Relaxed structures from a DFT study of Y in place of Hf paired with a vacancy of O at the 180° domain wall on (110) in polar orthorhombic (Pca21) HfO2

They can include metastable forms and reference structures, such as a clean host or a free molecule. Learned potentials proposed many of the starting structures, and made any amorphous part.

The defect with the wall at one place (Hf71O143Y, charge +1), relaxed in r2SCAN+rVV10:
215
Lattice="10.0866 0 0 5.0433 7.2485 0 -0.0003 -2.2164 32.4521" pbc="T T T"
O 2.247 2.002 0.063
O 7.289 2.002 0.064
Hf 7.675 3.917 0.712
Hf 12.719 3.917 0.711
Hf 2.426 0.137 0.832
Hf 7.469 0.137 0.833
O 4.589 2.914 1.026
O 9.633 2.914 1.026
O 6.318 5.587 1.016
O 11.361 5.587 1.017
O 8.835 5.638 1.113
O 13.878 5.637 1.112
O 3.754 0.588 2.434
O 8.798 0.589 2.433
O 6.998 3.282 2.517
O 12.042 3.282 2.516
O 1.236 0.612 2.616
O 6.279 0.612 2.616
Hf 5.042 6.074 2.733
Hf 10.085 6.074 2.735
Hf 5.067 2.313 2.888
Hf 10.11 2.313 2.887
O 4.433 4.249 3.415
O 9.477 4.249 3.415
O 6.926 5.748 3.761
O 11.97 5.747 3.76
Hf 2.535 0.464 4.293
Hf 7.579 0.464 4.293
Hf 7.591 3.958 4.423
Hf 12.635 3.958 4.422
O 3.799 2.124 4.613
O 8.842 2.124 4.613
O 9.417 6.67 4.638
O 14.46 6.67 4.637
O 6.322 2.247 4.697
O 11.365 2.247 4.696
O 1.853 -0.108 6.119
O 6.896 -0.107 6.118
O 3.793 4.319 6.097
O 8.835 4.322 6.098
O 6.313 4.428 6.197
O 11.357 4.43 6.196
Hf 5.052 2.604 6.344
Hf 10.096 2.605 6.343
Hf 5.053 6.103 6.467
Hf 10.095 6.103 6.47
O 4.379 0.797 6.997
O 9.422 0.799 6.996
O 6.891 2.301 7.412
O 11.938 2.3 7.406
Hf 7.571 4.25 7.907
Hf 12.615 4.25 7.904
Hf 2.531 0.501 8.03
Hf 7.572 0.502 8.029
O 8.834 5.921 8.201
O 13.877 5.922 8.194
O 4.364 3.196 8.274
O 9.406 3.201 8.27
O 6.312 6.034 8.304
O 11.354 6.041 8.305
O 3.78 0.853 9.713
O 8.817 0.856 9.706
O 6.887 3.685 9.749
O 11.923 3.688 9.735
O 1.258 0.966 9.803
O 6.3 0.975 9.82
Hf 5.041 6.393 9.944
Hf 10.09 6.395 9.952
Hf 10.087 2.64 10.081
Hf 5.046 2.65 10.089
O 4.364 4.596 10.6
O 9.414 4.595 10.614
O 6.871 6.09 11.035
O 11.929 6.101 11.026
Hf 2.52 0.791 11.509
Hf 7.565 0.796 11.515
Hf 7.572 4.291 11.644
Hf 12.597 4.288 11.635
O 3.786 2.464 11.824
O 8.83 2.463 11.812
O 4.353 -0.264 11.895
O 9.409 -0.233 11.877
O 11.347 2.56 11.92
O 6.32 2.578 11.957
O 8.809 4.615 13.344
O 13.855 4.681 13.275
O 1.857 0.233 13.358
O 6.873 0.235 13.376
O 6.307 4.742 13.434
O 11.33 4.745 13.383
Hf 10.089 2.93 13.565
Hf 5.023 2.968 13.575
Hf 5.042 -0.843 13.695
Hf 10.094 -0.817 13.67
O 9.406 1.143 14.237
O 4.408 1.146 14.27
O 11.922 2.634 14.641
O 6.8 2.638 14.854
Hf 7.553 4.583 15.148
Hf 12.612 4.564 15.121
Hf 7.558 0.749 15.243
Hf 2.561 0.822 15.238
O 3.765 -1.007 15.398
O 8.826 -0.98 15.397
O 4.358 3.669 15.442
O 6.27 -1.016 15.545
O 1.258 -0.886 15.511
O 9.399 3.547 15.548
O 11.412 1.224 16.916
O 6.431 0.969 16.979
O 3.808 1.14 17.025
O 8.896 1.207 17.011
O 12.111 3.98 17.017
Hf 10.111 -0.422 17.105
O 6.88 4.357 17.1
Hf 4.955 -0.614 17.198
Y 5.271 2.799 17.164
Hf 10.23 2.926 17.29
O 9.841 4.776 18.01
O 8.447 -1.095 18.154
O 3.055 -0.83 18.24
Hf 7.626 0.995 18.765
Hf 2.569 1.072 18.758
Hf 7.811 4.516 18.927
O 10.777 -0.045 19.023
O 8.932 2.713 19.015
O 3.886 2.966 18.983
Hf 12.638 4.509 18.972
O 5.842 -0.173 19.072
O 6.466 2.688 19.157
O 11.422 2.729 19.171
O 6.398 4.917 20.431
O 3.33 0.512 20.54
O 8.302 0.394 20.555
O 11.425 4.888 20.561
O 8.934 4.976 20.709
O 13.966 4.972 20.673
Hf 10.166 3.14 20.832
Hf 5.148 3.16 20.762
Hf 10.169 -0.602 20.912
Hf 5.137 -0.578 20.958
O 5.804 1.343 21.43
O 10.835 1.326 21.424
O 3.28 2.849 21.811
O 8.306 2.831 21.805
Hf 7.639 4.798 22.382
Hf 12.708 4.794 22.385
Hf 7.649 1.04 22.5
Hf 2.61 1.061 22.494
O 1.354 -0.78 22.615
O 6.395 -0.781 22.657
O 8.922 -0.659 22.74
O 3.864 -0.638 22.743
O 10.87 3.721 22.709
O 5.81 3.759 22.667
O 6.389 1.409 24.14
O 11.435 1.397 24.144
O 3.866 1.527 24.247
O 8.91 1.522 24.245
O 8.348 4.239 24.166
O 13.392 4.236 24.181
Hf 5.125 -0.309 24.421
Hf 10.173 -0.309 24.41
Hf 5.138 3.19 24.532
Hf 10.181 3.183 24.552
O 5.826 5.138 25.013
O 10.856 5.136 25.033
O 8.327 -0.609 25.448
O 3.283 -0.609 25.452
Hf 2.611 1.335 25.981
Hf 7.652 1.335 25.98
Hf 7.654 4.834 26.108
Hf 12.697 4.835 26.111
O 6.394 3.014 26.243
O 5.809 0.299 26.325
O 10.851 0.296 26.325
O 11.44 3.01 26.254
O 3.877 3.12 26.345
O 8.914 3.12 26.348
O 6.382 5.192 27.744
O 11.425 5.194 27.75
O 3.291 0.771 27.809
O 8.333 0.771 27.808
O 8.906 5.316 27.834
O 13.95 5.316 27.833
Hf 5.114 3.48 28.026
Hf 10.157 3.482 28.031
Hf 5.127 -0.273 28.157
Hf 10.17 -0.272 28.154
O 5.782 1.692 28.681
O 10.823 1.691 28.684
O 8.272 3.19 29.029
O 13.315 3.19 29.028
Hf 7.638 5.127 29.563
Hf 12.683 5.127 29.563
Hf 2.622 1.366 29.717
Hf 7.666 1.365 29.717
O 1.385 -0.42 29.828
O 6.428 -0.42 29.829
O 5.707 4.159 29.928
O 10.751 4.158 29.93
O 3.91 -0.396 30.012
O 8.953 -0.396 30.012
O 3.873 1.804 31.332
O 8.917 1.803 31.333
O 6.39 1.854 31.429
O 11.433 1.854 31.429
O 8.118 4.526 31.419
O 13.161 4.526 31.42
Hf 5.238 0.055 31.618
Hf 10.282 0.055 31.618
Hf 5.032 3.523 31.739
Hf 10.075 3.522 31.74
O 0.375 -1.81 32.38
O 5.417 -1.81 32.381

The defect with the wall at one place (Hf71O143Y, charge +1), relaxed in r2SCAN+rVV10:
215
Lattice="10.0866 0 0 5.0433 7.2485 0 -0.0003 -2.2164 32.4521" pbc="T T T"
O 2.247 2.004 0.062
O 7.289 2.004 0.062
Hf 7.676 3.918 0.712
Hf 12.72 3.918 0.713
Hf 2.429 0.139 0.834
Hf 7.473 0.139 0.834
O 4.59 2.915 1.027
O 9.634 2.915 1.027
O 6.321 5.589 1.015
O 11.364 5.589 1.016
O 8.837 5.637 1.113
O 13.88 5.638 1.113
O 3.763 0.585 2.434
O 8.806 0.585 2.434
O 7.005 3.279 2.517
O 12.048 3.279 2.517
O 1.245 0.606 2.617
O 6.288 0.606 2.617
Hf 5.05 6.069 2.735
Hf 10.093 6.069 2.736
Hf 5.077 2.308 2.888
Hf 10.12 2.308 2.887
O 4.442 4.243 3.414
O 9.486 4.243 3.414
O 6.937 5.74 3.762
O 11.98 5.74 3.762
Hf 2.548 0.456 4.294
Hf 7.591 0.456 4.295
Hf 7.606 3.95 4.426
Hf 12.649 3.95 4.426
O 3.814 2.115 4.614
O 8.857 2.116 4.614
O 9.43 6.66 4.639
O 14.473 6.66 4.639
O 6.337 2.237 4.696
O 11.38 2.237 4.695
O 1.873 -0.119 6.12
O 6.917 -0.119 6.121
O 3.815 4.306 6.098
O 8.858 4.308 6.098
O 6.336 4.413 6.197
O 11.379 4.414 6.198
Hf 5.074 2.59 6.347
Hf 10.117 2.59 6.346
Hf 5.075 6.089 6.469
Hf 10.119 6.089 6.469
O 4.402 0.783 6.996
O 9.445 0.783 6.996
O 6.916 2.283 7.411
O 11.962 2.284 7.409
Hf 7.597 4.232 7.908
Hf 12.642 4.233 7.908
Hf 2.557 0.483 8.032
Hf 7.601 0.485 8.035
O 8.862 5.904 8.2
O 13.905 5.903 8.199
O 4.393 3.182 8.277
O 9.433 3.181 8.272
O 6.34 6.016 8.302
O 11.384 6.021 8.304
O 3.817 0.835 9.709
O 8.856 0.828 9.711
O 6.92 3.66 9.746
O 11.96 3.668 9.742
O 1.294 0.943 9.805
O 6.336 0.946 9.821
Hf 5.079 6.368 9.952
Hf 10.121 6.371 9.951
Hf 5.083 2.624 10.089
Hf 10.123 2.618 10.081
O 4.401 4.571 10.614
O 9.446 4.567 10.61
O 6.92 6.062 11.022
O 11.959 6.07 11.034
Hf 2.558 0.765 11.508
Hf 7.606 0.765 11.523
Hf 7.608 4.265 11.645
Hf 12.639 4.265 11.645
O 3.821 2.446 11.831
O 8.87 2.43 11.817
O 4.396 -0.285 11.887
O 9.463 -0.266 11.889
O 6.354 2.55 11.946
O 11.387 2.54 11.921
O 1.891 0.194 13.339
O 8.854 4.585 13.324
O 13.885 4.681 13.312
O 6.956 0.192 13.375
O 6.338 4.716 13.448
O 11.37 4.701 13.416
Hf 5.063 2.941 13.57
Hf 10.123 2.89 13.563
Hf 5.103 -0.867 13.68
Hf 10.131 -0.846 13.7
O 4.443 1.105 14.229
O 9.453 1.081 14.254
O 11.949 2.591 14.651
O 6.851 2.589 14.772
Hf 7.612 4.548 15.147
Hf 2.629 0.802 15.219
Hf 12.628 4.524 15.152
Hf 7.619 0.761 15.277
O 4.322 3.559 15.448
O 8.913 6.174 15.398
O 6.367 -0.959 15.519
O 1.361 -0.883 15.508
O 9.437 3.5 15.519
O 8.915 -1.054 15.576
O 3.806 0.97 16.944
O 8.914 1.204 16.953
O 11.424 1.296 17.025
O 11.981 3.975 17.04
O 6.908 4.139 17.03
Hf 10.266 -0.361 17.128
O 6.448 1.068 17.058
Hf 5.123 -0.647 17.191
Y 5.18 2.758 17.217
Hf 10.114 2.956 17.337
O 9.485 4.861 17.949
O 6.973 -0.973 18.295
O 1.901 -0.84 18.283
Hf 2.635 1.049 18.79
Hf 7.623 0.982 18.793
Hf 7.572 4.516 18.94
O 9.487 -0.164 19.035
O 8.814 2.725 19.029
O 3.774 2.943 18.957
O 4.518 0.113 19.14
Hf 12.444 4.47 19.059
O 11.295 2.723 19.249
O 6.334 2.729 19.253
O 6.276 4.941 20.514
O 2.076 0.437 20.624
O 7.105 0.389 20.639
O 11.269 4.924 20.61
O 13.833 5.006 20.619
O 8.797 5.011 20.666
Hf 4.945 3.201 20.8
Hf 9.926 3.185 20.867
Hf 5.118 -0.565 20.972
Hf 10.174 -0.61 20.95
O 9.754 1.291 21.511
O 4.762 1.348 21.588
O 7.927 2.92 21.75
O 12.969 2.929 21.693
Hf 7.518 4.838 22.408
Hf 12.575 4.822 22.416
Hf 7.728 1.037 22.513
Hf 2.694 1.069 22.51
O 8.888 -0.757 22.681
O 3.836 -0.724 22.689
O 5.571 3.841 22.676
O 10.629 3.78 22.709
O 1.315 -0.683 22.75
O 6.362 -0.701 22.78
O 6.405 1.495 24.1
O 11.451 1.488 24.101
O 8.222 4.2 24.181
O 13.259 4.181 24.184
O 3.881 1.521 24.281
O 8.925 1.513 24.268
Hf 5.115 -0.273 24.425
Hf 10.165 -0.274 24.417
Hf 5.104 3.214 24.558
Hf 10.143 3.208 24.582
O 10.78 5.149 25.071
O 5.743 5.152 25.058
O 3.23 -0.596 25.423
O 8.275 -0.601 25.415
Hf 2.589 1.361 25.981
Hf 7.629 1.358 25.977
Hf 7.62 4.853 26.109
Hf 12.662 4.853 26.112
O 5.788 0.326 26.31
O 10.827 0.327 26.307
O 6.368 3.026 26.274
O 11.413 3.024 26.287
O 3.848 3.14 26.351
O 8.885 3.133 26.356
O 3.271 0.781 27.801
O 8.312 0.779 27.799
O 6.36 5.218 27.752
O 11.405 5.218 27.756
O 8.886 5.33 27.83
O 13.929 5.332 27.83
Hf 5.097 3.496 28.029
Hf 10.139 3.497 28.035
Hf 5.112 -0.259 28.157
Hf 10.155 -0.258 28.155
O 5.761 1.7 28.685
O 10.802 1.699 28.688
O 8.254 3.201 29.029
O 13.297 3.201 29.027
Hf 7.626 5.137 29.564
Hf 12.671 5.138 29.565
Hf 2.611 1.376 29.717
Hf 7.654 1.375 29.716
O 1.374 -0.409 29.829
O 6.417 -0.409 29.83
O 5.697 4.166 29.929
O 10.742 4.166 29.931
O 3.901 -0.386 30.006
O 8.945 -0.386 30.006
O 3.869 1.808 31.331
O 8.912 1.808 31.331
O 6.385 1.857 31.429
O 11.429 1.857 31.43
O 8.116 4.532 31.418
O 13.159 4.532 31.419
Hf 5.233 0.059 31.618
Hf 10.276 0.059 31.618
Hf 5.029 3.527 31.741
Hf 10.072 3.526 31.743
O 0.373 -1.806 32.38
O 5.416 -1.807 32.381
